Relaxed structures from a DFT study of a Ge dangling bond (backed by three Ge) near the interface of GeO2 on Ge(001) (model 2)

They can include metastable forms and reference structures, such as a clean host or a free molecule. Learned potentials proposed many of the starting structures, and made any amorphous part.

A periodic cell (Ge124H3O64, charge -1), relaxed in r2SCAN:
191
Lattice="11.3532 0 0 0 11.3532 0 -0.3471 0.6245 28.2975" pbc="T T T"
O 11.123 2.541 0.057
Ge 4.612 4.276 0.135
O 6.202 8.178 0.116
O 0.677 8.395 0.187
O 3.96 9.768 0.332
O 9.867 10.18 0.867
O 9.534 4.482 1.023
Ge 5.221 8.987 1.343
Ge 2.927 5.683 1.425
Ge 8.678 0.079 1.459
Ge 5.958 2.729 1.484
Ge 11.06 9.033 1.538
Ge 0.356 2.455 1.732
Ge 8.396 5.686 1.651
Ge 2.246 0.779 1.761
Ge 1.363 4.418 2.837
Ge 4.129 7.289 2.836
Ge 9.796 7.317 2.833
Ge 6.945 10.22 2.768
Ge 4.21 1.688 2.928
Ge 1.289 10.237 2.997
Ge 9.883 1.487 3.073
Ge 6.933 4.355 3.052
Ge 11.25 5.866 4.227
Ge 8.31 8.707 4.232
Ge 5.568 0.191 4.315
Ge 5.548 5.911 4.344
Ge 2.718 8.701 4.289
Ge 8.453 2.994 4.387
Ge 2.799 3.114 4.36
Ge 11.248 0.145 4.541
Ge 9.88 4.449 5.74
Ge 1.287 7.278 5.714
Ge 4.165 10.105 5.733
Ge 1.381 1.642 5.785
Ge 6.985 1.594 5.773
Ge 4.148 4.511 5.809
Ge 7.001 7.296 5.753
Ge 9.74 10.058 5.776
Ge 8.435 5.86 7.146
Ge 2.768 0.189 7.171
Ge 8.386 0.166 7.197
Ge -0.061 3.044 7.187
Ge 5.578 3.049 7.176
Ge 2.704 5.898 7.197
Ge 5.575 8.703 7.176
Ge 11.2 8.662 7.163
Ge 1.295 10.125 8.545
Ge 4.163 1.619 8.602
Ge 9.844 1.601 8.581
Ge 1.319 4.455 8.64
Ge 7.008 4.46 8.586
Ge 9.828 7.245 8.62
Ge 4.155 7.291 8.605
Ge 6.979 10.121 8.626
Ge 5.579 0.221 10.021
Ge 2.747 3.027 10.047
Ge 8.425 3.033 9.987
Ge 5.575 5.854 10.028
Ge 2.717 8.726 9.968
Ge 8.394 8.668 10.017
Ge -0.089 11.54 10.016
Ge -0.108 5.849 10.058
Ge 6.993 1.661 11.427
Ge 1.347 7.298 11.411
Ge 4.132 10.143 11.38
Ge 9.836 10.082 11.406
Ge 1.324 1.607 11.475
Ge 4.173 4.436 11.489
Ge 9.815 4.415 11.459
Ge 6.97 7.277 11.475
Ge 8.377 11.513 12.748
Ge -0.079 8.671 12.835
Ge 5.494 8.726 12.823
Ge -0.108 3.027 12.898
Ge 5.605 3.042 12.947
Ge 8.392 5.828 12.882
Ge 2.761 5.911 12.861
Ge 2.792 11.54 12.861
Ge 9.772 1.513 14.19
Ge 1.39 10.064 14.223
Ge 6.922 10.17 14.178
Ge 4.223 1.544 14.349
Ge 1.331 4.522 14.271
Ge 9.904 7.199 14.253
Ge 6.996 4.479 14.428
Ge 4.125 7.342 14.351
Ge 8.266 8.576 15.395
Ge -0.036 11.511 15.509
Ge 8.396 2.901 15.649
Ge 2.797 3.094 15.567
Ge -0.103 5.846 15.821
Ge 5.854 6.299 15.783
Ge 2.683 8.698 15.825
Ge 5.63 11.449 15.845
O 7.116 7.474 16.17
H 3.638 3.951 16.523
Ge 1.21 1.774 16.794
O 8.834 9.419 16.831
Ge 10.109 3.982 16.971
Ge 7.061 1.59 17.197
Ge 1.058 7.467 17.305
Ge 4.052 10.118 17.286
Ge 10.394 10.105 17.253
O 5.24 6.201 17.46
O 0.057 2.914 17.553
O 0.003 8.766 17.911
O 5.928 2.717 18.051
Ge 2.601 0.554 18.378
O 9.213 4.234 18.479
O 4.57 8.92 18.528
O 10.002 11.25 18.527
O 1.677 6.628 18.754
Ge 5.302 7.348 18.8
Ge 8.365 0.448 18.927
O 7.341 10.356 18.984
O 3.348 2.013 19.116
Ge 5.006 2.378 19.5
O 1.598 11.018 19.522
O 6.811 7.713 19.63
O 4.411 6.388 19.98
Ge 9.863 4.228 20.096
O 5.622 0.879 20.168
H 8.505 1.159 20.269
O 10.78 5.717 20.266
Ge 1.175 5.896 20.272
Ge 7.3 9.247 20.315
O 10.851 2.833 20.489
O 1.876 4.287 20.533
O 5.182 3.627 20.688
O 8.868 9.046 21.027
O 8.445 4.003 21.072
Ge 5.04 5.287 21.184
Ge 1.098 11.266 21.175
Ge 0.963 3.058 21.426
O 10.747 11.042 21.398
O 1.705 1.5 21.623
O 1.579 6.893 21.648
O 6.346 9.97 21.617
Ge 5.722 11.589 21.788
O 6.535 5.846 21.881
O 1.826 9.955 22.044
O 4.001 8.287 22.344
Ge 9.751 9.913 22.277
Ge 7.887 4.905 22.45
O 3.87 5.372 22.474
O 4.202 11.316 22.592
O 6.53 1.467 22.695
Ge 2.992 6.862 22.678
O 9.24 5.891 22.925
Ge 3.348 9.832 22.856
O 0.547 3.657 23.009
O 10.417 8.576 23.171
O 8.773 10.936 23.309
O 7.438 3.896 23.786
Ge 9.375 7.349 23.871
O 7.725 7.952 24.009
Ge 6.71 2.368 24.18
O 0.597 11.053 24.227
O 2.628 6.957 24.386
H 1.308 10.41 24.397
O 3 9.741 24.586
Ge 0.906 3.287 24.682
O 2.538 2.675 24.795
Ge 8.455 11.212 25.009
O 5.285 2.789 25.067
O 7.851 1.496 25.171
O 10.255 7.068 25.328
O 5.116 8.11 25.336
O -0.169 2.114 25.411
Ge 3.365 8.201 25.389
Ge 6.824 8.479 25.422
O 0.704 4.814 25.461
O 7.129 10.203 25.569
Ge 0.102 11.765 25.74
Ge 3.811 2.721 25.987
O 9.843 11.116 26.073
Ge 10.757 5.674 26.244
O 9.355 4.691 26.553
O 7.527 7.548 26.716
O 2.526 8.157 26.895
O 3.845 1.264 26.963
O 3.527 4.119 27.002
O 1.261 11.359 26.985
O 5.315 6.112 27.668
O 0.148 6.372 27.651
Ge 7.14 2.132 28.018
Ge 2.67 11.782 27.994
Ge 9.101 3.794 28.075
Ge 1.324 7.605 28.094
Ge 6.601 7.215 28.175

A periodic cell (Ge124H3O64, charge +1), relaxed in r2SCAN:
191
Lattice="11.3532 0 0 0 11.3532 0 -0.3471 0.6245 28.2975" pbc="T T T"
O 11.223 2.559 0.027
Ge 4.577 4.326 0.107
O 6.212 8.146 0.103
Ge 7.755 1.665 0.192
O 0.714 8.374 0.16
O 3.992 9.779 0.324
O 9.924 10.131 0.878
O 9.593 4.521 1.01
Ge 5.2 8.923 1.315
Ge 2.914 5.7 1.411
Ge 5.893 2.799 1.513
Ge 11.127 8.959 1.537
Ge 8.417 5.718 1.61
Ge 8.697 11.21 1.579
Ge 2.271 0.735 1.736
Ge 0.436 2.446 1.715
Ge 1.393 4.412 2.841
Ge 4.109 7.277 2.841
Ge 9.828 7.293 2.845
Ge 6.89 10.087 2.809
Ge 4.213 1.624 2.934
Ge 9.875 1.57 2.999
Ge 1.307 10.212 2.987
Ge 6.996 4.393 3.054
Ge 11.268 5.839 4.236
Ge 5.586 0.161 4.33
Ge 5.545 5.899 4.335
Ge 2.718 8.689 4.306
Ge 8.334 8.653 4.264
Ge 8.446 2.987 4.407
Ge 2.823 3.096 4.353
Ge 11.211 0.106 4.485
Ge 1.351 1.634 5.738
Ge 1.29 7.263 5.723
Ge 4.164 10.084 5.743
Ge 6.987 1.573 5.782
Ge 9.892 4.443 5.751
Ge 4.161 4.497 5.809
Ge 6.997 7.264 5.769
Ge 9.732 10.049 5.781
Ge 2.739 0.167 7.15
Ge -0.059 3.022 7.186
Ge 5.58 3.034 7.179
Ge 8.431 5.836 7.158
Ge 2.709 5.881 7.198
Ge 5.577 8.681 7.186
Ge 11.205 8.651 7.165
Ge 8.387 11.507 7.209
Ge 4.14 1.611 8.585
Ge 9.846 1.587 8.586
Ge 1.319 4.443 8.637
Ge 7.006 4.44 8.597
Ge 9.821 7.238 8.619
Ge 4.155 7.273 8.611
Ge 1.288 10.112 8.55
Ge 6.979 10.108 8.631
Ge 2.741 3.014 10.049
Ge 8.428 3.02 9.991
Ge 5.574 5.838 10.034
Ge 2.717 8.712 9.968
Ge 8.389 8.653 10.024
Ge -0.091 11.527 10.022
Ge 5.562 11.557 10.009
Ge -0.112 5.838 10.053
Ge 6.985 1.651 11.421
Ge 1.343 7.286 11.411
Ge 4.124 10.133 11.381
Ge 9.833 10.072 11.41
Ge 1.32 1.598 11.479
Ge 4.169 4.423 11.492
Ge 9.809 4.409 11.464
Ge 6.964 7.265 11.481
Ge 8.367 11.5 12.745
Ge -0.08 8.662 12.835
Ge 5.485 8.714 12.824
Ge -0.112 3.019 12.899
Ge 5.601 3.03 12.948
Ge 8.387 5.821 12.89
Ge 2.758 5.9 12.862
Ge 2.789 11.533 12.864
Ge 9.767 1.504 14.188
Ge 1.385 10.06 14.226
Ge 6.909 10.161 14.174
Ge 1.327 4.512 14.272
Ge 9.902 7.194 14.254
Ge 4.221 1.534 14.355
Ge 6.99 4.471 14.435
Ge 4.119 7.332 14.357
Ge 8.261 8.575 15.39
Ge -0.036 11.511 15.514
Ge 8.386 2.884 15.647
Ge 2.797 3.089 15.57
Ge -0.108 5.837 15.816
Ge 5.852 6.295 15.801
Ge 2.674 8.691 15.824
Ge 5.63 11.442 15.849
O 7.129 7.457 16.163
H 3.645 3.951 16.514
Ge 1.212 1.774 16.809
O 8.803 9.458 16.81
Ge 10.102 3.973 16.962
Ge 7.058 1.582 17.212
Ge 10.374 10.107 17.25
Ge 1.041 7.467 17.298
Ge 4.047 10.109 17.284
O 5.249 6.212 17.479
O 0.051 2.911 17.554
O -0.036 8.75 17.89
O 5.908 2.709 18.04
Ge 2.603 0.539 18.392
O 9.185 4.232 18.453
O 4.572 8.926 18.532
O 9.994 11.249 18.527
O 1.667 6.644 18.747
Ge 5.3 7.357 18.825
Ge 8.362 0.448 18.951
O 7.334 10.358 19.021
O 3.372 1.958 19.172
Ge 5.024 2.386 19.517
O 1.585 10.987 19.511
O 6.786 7.728 19.695
O 4.399 6.396 19.995
Ge 9.821 4.251 20.075
O 5.744 0.957 20.231
O 10.743 5.736 20.232
H 8.533 1.174 20.277
Ge 1.138 5.905 20.252
Ge 7.271 9.27 20.367
O 10.794 2.852 20.489
O 1.839 4.292 20.493
O 5.173 3.644 20.696
O 8.388 4.053 21.038
O 8.831 9.078 21.101
Ge 5.013 5.295 21.205
Ge 1.058 11.269 21.15
Ge 0.933 3.059 21.381
O 10.7 11.101 21.392
O 1.671 1.503 21.581
O 1.521 6.889 21.646
O 6.33 10.003 21.679
Ge 5.693 11.618 21.828
O 6.479 5.837 21.98
O 1.737 9.952 22.057
O 3.955 8.296 22.31
Ge 9.728 9.987 22.308
Ge 7.874 4.914 22.456
O 3.811 5.373 22.469
O 4.094 11.341 22.453
Ge 2.946 6.872 22.653
Ge 3.295 9.845 22.799
O 6.419 1.418 22.895
O 9.231 5.913 22.907
O 0.552 3.644 22.982
O 10.418 8.649 23.186
O 8.789 11.028 23.374
O 7.533 3.861 23.8
Ge 9.374 7.391 23.814
O 7.727 7.997 23.974
O 0.571 11.087 24.214
Ge 6.723 2.407 24.286
O 2.612 6.991 24.372
H 1.265 10.421 24.351
Ge 0.963 3.29 24.634
O 3.021 9.78 24.552
O 2.613 2.704 24.756
Ge 8.46 11.259 25.075
O 7.798 1.518 25.349
O 5.396 2.948 25.287
O 10.257 7.098 25.278
O 5.132 8.128 25.348
Ge 3.383 8.237 25.339
O 0.769 4.834 25.396
Ge 6.839 8.5 25.394
O -0.088 2.153 25.452
O 7.166 10.208 25.633
Ge 0.122 11.789 25.74
Ge 3.824 2.767 26.003
Ge 10.823 5.711 26.134
O 9.863 11.182 26.13
O 9.419 4.71 26.491
O 7.545 7.534 26.674
O 2.583 8.171 26.88
O 3.885 1.304 26.982
O 1.302 11.344 26.962
O 3.435 4.117 27.059
O 5.355 6.067 27.623
O 0.18 6.371 27.581
Ge 9.276 3.9 28.032
Ge 1.36 7.596 28.024
Ge 2.699 11.779 27.958
Ge 6.619 7.198 28.117

A periodic cell (Ge124H3O64, net moment 1 μB), relaxed in r2SCAN:
191
Lattice="11.3532 0 0 0 11.3532 0 -0.3471 0.6245 28.2975" pbc="T T T"
O 11.154 2.534 0.044
Ge 4.569 4.318 0.116
O 6.208 8.164 0.106
O 0.68 8.39 0.163
O 3.983 9.778 0.32
O 9.879 10.151 0.872
O 9.561 4.505 1.01
Ge 5.211 8.955 1.326
Ge 2.909 5.702 1.422
Ge 5.888 2.784 1.494
Ge 11.085 8.998 1.534
Ge 8.696 11.326 1.549
Ge 8.403 5.704 1.629
Ge 2.253 0.751 1.747
Ge 0.393 2.446 1.722
Ge 1.374 4.413 2.837
Ge 4.124 7.282 2.839
Ge 9.81 7.304 2.838
Ge 6.911 10.151 2.787
Ge 4.203 1.646 2.934
Ge 6.968 4.366 3.048
Ge 1.295 10.219 2.993
Ge 9.903 1.519 3.058
Ge 11.257 5.851 4.232
Ge 8.322 8.682 4.247
Ge 5.576 0.173 4.325
Ge 5.548 5.899 4.339
Ge 2.719 8.692 4.296
Ge 8.452 2.985 4.395
Ge 2.808 3.103 4.357
Ge 11.242 0.126 4.528
Ge 9.886 4.441 5.745
Ge 1.289 7.267 5.718
Ge 4.164 10.091 5.74
Ge 1.377 1.632 5.773
Ge 6.988 1.581 5.778
Ge 4.154 4.5 5.809
Ge 7.001 7.276 5.758
Ge 9.739 10.05 5.781
Ge 2.761 0.179 7.168
Ge -0.058 3.031 7.188
Ge 5.58 3.038 7.178
Ge 8.436 5.847 7.152
Ge 2.707 5.887 7.198
Ge 5.577 8.688 7.181
Ge 11.203 8.652 7.165
Ge 8.388 11.51 7.204
Ge 1.293 10.116 8.548
Ge 4.16 1.61 8.601
Ge 9.846 1.592 8.585
Ge 1.321 4.446 8.64
Ge 7.008 4.447 8.592
Ge 9.828 7.237 8.622
Ge 4.156 7.279 8.609
Ge 6.98 10.11 8.629
Ge 2.748 3.018 10.049
Ge 8.429 3.025 9.99
Ge 5.577 5.844 10.033
Ge 2.718 8.717 9.968
Ge 8.395 8.658 10.021
Ge -0.087 11.531 10.019
Ge 5.576 11.563 10.02
Ge -0.106 5.841 10.059
Ge 6.994 1.653 11.427
Ge 1.349 7.291 11.414
Ge 4.131 10.134 11.382
Ge 9.837 10.073 11.409
Ge 1.325 1.6 11.478
Ge 4.174 4.427 11.493
Ge 9.815 4.41 11.464
Ge 6.97 7.268 11.48
Ge 8.377 11.505 12.75
Ge -0.076 8.665 12.837
Ge 5.491 8.717 12.825
Ge -0.108 3.02 12.9
Ge 5.607 3.035 12.95
Ge 8.393 5.824 12.889
Ge 2.764 5.905 12.864
Ge 2.794 11.535 12.863
Ge 9.773 1.505 14.192
Ge 1.391 10.061 14.226
Ge 6.918 10.163 14.176
Ge 1.332 4.516 14.271
Ge 9.907 7.197 14.256
Ge 4.226 1.537 14.352
Ge 6.997 4.474 14.434
Ge 4.127 7.335 14.359
Ge 8.267 8.577 15.394
Ge -0.03 11.511 15.515
Ge 2.802 3.092 15.567
Ge 8.395 2.89 15.65
Ge -0.102 5.839 15.82
Ge 5.859 6.297 15.798
Ge 2.681 8.694 15.827
Ge 5.633 11.444 15.848
O 7.129 7.465 16.171
H 3.647 3.954 16.515
Ge 1.217 1.776 16.802
O 8.818 9.448 16.819
Ge 10.109 3.976 16.967
Ge 7.062 1.583 17.206
Ge 1.052 7.467 17.301
Ge 4.053 10.113 17.288
Ge 10.387 10.107 17.253
O 5.253 6.208 17.477
O 0.06 2.914 17.556
O -0.019 8.755 17.9
O 5.92 2.71 18.048
Ge 2.605 0.548 18.386
O 9.202 4.235 18.466
O 4.575 8.925 18.534
O 10.001 11.247 18.532
O 1.678 6.641 18.752
Ge 5.306 7.355 18.819
Ge 8.366 0.447 18.942
O 7.339 10.357 19.011
O 3.363 1.984 19.153
Ge 5.019 2.382 19.513
O 1.586 11.008 19.514
O 6.798 7.724 19.679
O 4.408 6.394 19.994
Ge 9.846 4.242 20.085
O 5.69 0.921 20.209
O 10.766 5.728 20.25
H 8.521 1.169 20.275
Ge 1.16 5.904 20.261
Ge 7.285 9.265 20.353
O 10.826 2.844 20.487
O 1.863 4.292 20.509
O 5.183 3.637 20.694
O 8.422 4.032 21.057
O 8.849 9.071 21.078
Ge 5.029 5.291 21.199
Ge 1.077 11.272 21.162
Ge 0.953 3.061 21.398
O 10.722 11.083 21.401
O 1.691 1.504 21.604
O 1.552 6.891 21.65
O 6.339 9.994 21.661
Ge 5.706 11.61 21.82
O 6.507 5.838 21.944
O 1.78 9.955 22.046
O 3.977 8.294 22.331
Ge 9.739 9.963 22.303
Ge 7.887 4.911 22.458
O 3.841 5.372 22.475
O 4.144 11.333 22.534
Ge 2.97 6.867 22.668
O 6.469 1.455 22.81
Ge 3.317 9.84 22.83
O 9.239 5.91 22.916
O 0.554 3.655 22.99
O 10.418 8.625 23.189
O 8.783 10.998 23.354
O 7.51 3.877 23.804
Ge 9.375 7.378 23.844
O 7.726 7.981 23.992
Ge 6.719 2.398 24.25
O 0.58 11.069 24.22
O 2.622 6.973 24.382
H 1.281 10.412 24.374
O 3.001 9.76 24.571
Ge 0.94 3.293 24.651
O 2.583 2.695 24.767
Ge 8.457 11.242 25.056
O 5.358 2.903 25.212
O 7.809 1.507 25.29
O 10.255 7.088 25.305
O 5.122 8.129 25.343
O -0.121 2.139 25.429
O 0.738 4.829 25.421
Ge 3.371 8.221 25.367
Ge 6.831 8.491 25.411
O 7.153 10.204 25.614
Ge 0.116 11.782 25.739
Ge 3.814 2.76 25.998
O 9.857 11.16 26.111
Ge 10.794 5.696 26.184
O 9.391 4.701 26.515
O 7.532 7.532 26.693
O 2.554 8.164 26.891
O 3.871 1.302 26.981
O 3.454 4.133 27.028
O 1.294 11.355 26.965
O 5.326 6.093 27.642
O 0.167 6.368 27.615
Ge 9.185 3.856 28.047
Ge 2.689 11.786 27.975
Ge 6.606 7.205 28.145
Ge 1.334 7.607 28.06
Ge 7.275 2.232 28.288

A periodic cell (Ge124H3O64, charge +1), relaxed in HSE06:
191
Lattice="11.3532 0 0 0 11.3532 0 -0.3471 0.6245 28.2975" pbc="T T T"
O 11.267 2.58 0.055
Ge 4.593 4.343 0.125
O 6.246 8.153 0.145
O 0.726 8.362 0.178
Ge 7.843 1.725 0.359
O 4.031 9.815 0.355
O 9.927 10.114 0.89
O 9.624 4.563 1.011
Ge 5.217 8.93 1.333
Ge 2.921 5.727 1.389
Ge 11.145 8.958 1.544
Ge 5.893 2.837 1.564
Ge 8.438 5.742 1.615
Ge 8.702 11.163 1.603
Ge 0.467 2.456 1.742
Ge 2.294 0.744 1.756
Ge 1.413 4.437 2.842
Ge 4.11 7.29 2.845
Ge 6.884 10.078 2.842
Ge 9.842 7.307 2.861
Ge 4.226 1.634 2.964
Ge 9.864 1.599 2.984
Ge 1.313 10.223 2.992
Ge 7.015 4.426 3.075
Ge 11.283 5.851 4.243
Ge 5.547 5.921 4.345
Ge 2.723 8.702 4.313
Ge 8.346 8.659 4.282
Ge 5.599 0.174 4.354
Ge 8.457 3.011 4.424
Ge 2.836 3.119 4.36
Ge 11.206 0.126 4.475
Ge 1.359 1.645 5.731
Ge 1.304 7.27 5.729
Ge 7.005 1.586 5.794
Ge 4.176 4.508 5.82
Ge 9.913 4.451 5.759
Ge 7.005 7.271 5.78
Ge 4.175 10.087 5.751
Ge 9.741 10.06 5.785
Ge 2.746 0.18 7.144
Ge 8.401 0.161 7.217
Ge -0.044 3.029 7.191
Ge 5.593 3.041 7.185
Ge 8.446 5.842 7.16
Ge 2.722 5.889 7.204
Ge 5.588 8.689 7.194
Ge 11.216 8.661 7.162
Ge 1.301 10.117 8.544
Ge 4.154 1.61 8.584
Ge 9.863 1.591 8.589
Ge 1.337 4.444 8.64
Ge 7.024 4.442 8.598
Ge 9.836 7.242 8.618
Ge 4.17 7.276 8.615
Ge 6.992 10.111 8.635
Ge 2.756 3.013 10.046
Ge 8.443 3.019 9.992
Ge 5.59 5.837 10.03
Ge 2.727 8.716 9.961
Ge 8.402 8.652 10.021
Ge -0.076 11.526 10.018
Ge 5.576 11.562 10.01
Ge -0.097 5.841 10.052
Ge 7.004 1.646 11.422
Ge 1.362 7.285 11.406
Ge 4.135 10.13 11.373
Ge 9.848 10.065 11.401
Ge 1.335 1.593 11.472
Ge 4.191 4.415 11.483
Ge 9.827 4.407 11.459
Ge 6.978 7.261 11.476
Ge 8.387 11.489 12.741
Ge 2.779 5.89 12.848
Ge -0.066 8.66 12.826
Ge 5.489 8.705 12.81
Ge -0.098 3.01 12.889
Ge 5.616 3.023 12.945
Ge 8.4 5.814 12.881
Ge 2.804 11.528 12.855
Ge 9.794 1.485 14.181
Ge 1.351 4.498 14.25
Ge 9.917 7.189 14.238
Ge 1.401 10.054 14.213
Ge 6.915 10.148 14.156
Ge 4.235 1.525 14.346
Ge 4.139 7.314 14.348
Ge 7.009 4.457 14.426
Ge 8.266 8.563 15.368
Ge 0.004 11.513 15.518
Ge 8.405 2.861 15.632
Ge 2.819 3.086 15.564
Ge -0.088 5.816 15.778
Ge 5.877 6.278 15.786
Ge 2.675 8.664 15.8
Ge 5.637 11.428 15.834
O 7.162 7.424 16.135
H 3.678 3.96 16.49
Ge 1.251 1.776 16.831
O 8.8 9.491 16.756
Ge 10.134 3.953 16.922
Ge 7.076 1.555 17.203
Ge 4.046 10.082 17.248
Ge 10.377 10.095 17.219
Ge 1.034 7.445 17.268
O 5.279 6.197 17.459
O 0.067 2.9 17.555
O -0.067 8.711 17.825
O 5.931 2.657 18.064
Ge 2.629 0.489 18.403
O 9.189 4.277 18.372
O 4.599 8.902 18.476
O 9.995 11.214 18.504
O 1.621 6.637 18.736
Ge 5.304 7.335 18.802
Ge 8.38 0.43 18.945
O 7.315 10.374 19.054
O 3.492 1.774 19.278
O 1.558 10.935 19.468
Ge 5.098 2.356 19.564
O 6.771 7.716 19.689
Ge 9.708 4.351 20.023
O 4.391 6.393 19.965
H 8.606 1.191 20.238
O 10.649 5.812 20.192
Ge 1.041 5.92 20.225
O 5.998 1.125 20.426
O 1.677 4.285 20.446
Ge 7.244 9.252 20.367
O 10.593 2.951 20.581
O 5.104 3.674 20.672
O 8.2 4.274 20.862
O 8.789 9.044 21.11
Ge 0.974 11.241 21.08
Ge 4.93 5.303 21.207
Ge 0.794 3.066 21.365
O 10.626 11.071 21.363
O 1.517 1.503 21.461
O 1.412 6.87 21.641
O 6.308 9.966 21.682
Ge 5.652 11.564 21.856
O 1.607 9.936 22.033
O 3.955 11.25 22.05
O 6.325 5.817 22.118
O 3.847 8.258 22.213
Ge 9.69 9.952 22.304
Ge 7.764 4.899 22.416
O 3.669 5.353 22.406
Ge 2.844 6.86 22.625
Ge 3.209 9.818 22.656
O 0.549 3.597 23.001
O 9.119 5.845 22.961
O 10.365 8.599 23.162
O 6.079 1.061 23.299
O 8.798 11.003 23.395
O 7.505 3.611 23.55
Ge 9.321 7.354 23.801
O 7.697 7.996 23.98
Ge 6.68 2.316 24.329
O 2.596 7.037 24.348
O 0.636 11.092 24.261
O 3.075 9.817 24.426
H 1.407 10.517 24.385
Ge 1.004 3.286 24.64
O 2.668 2.753 24.76
Ge 8.481 11.256 25.093
O 10.22 7.063 25.249
Ge 3.379 8.296 25.278
O 7.838 1.516 25.369
O 5.455 3.002 25.369
O 0.781 4.841 25.363
O 5.119 8.177 25.359
Ge 6.83 8.513 25.399
O -0.006 2.157 25.506
O 7.216 10.194 25.676
Ge 0.16 11.79 25.768
Ge 3.857 2.795 26.024
Ge 10.844 5.712 26.107
O 9.899 11.191 26.123
O 9.461 4.699 26.506
O 7.524 7.53 26.666
O 2.551 8.264 26.806
O 3.888 1.325 26.986
O 1.327 11.354 27.003
O 3.455 4.122 27.093
O 0.221 6.4 27.524
O 5.372 6.08 27.66
Ge 1.385 7.627 27.973
Ge 2.728 11.795 27.977
Ge 9.341 3.934 28.061
Ge 6.637 7.211 28.127
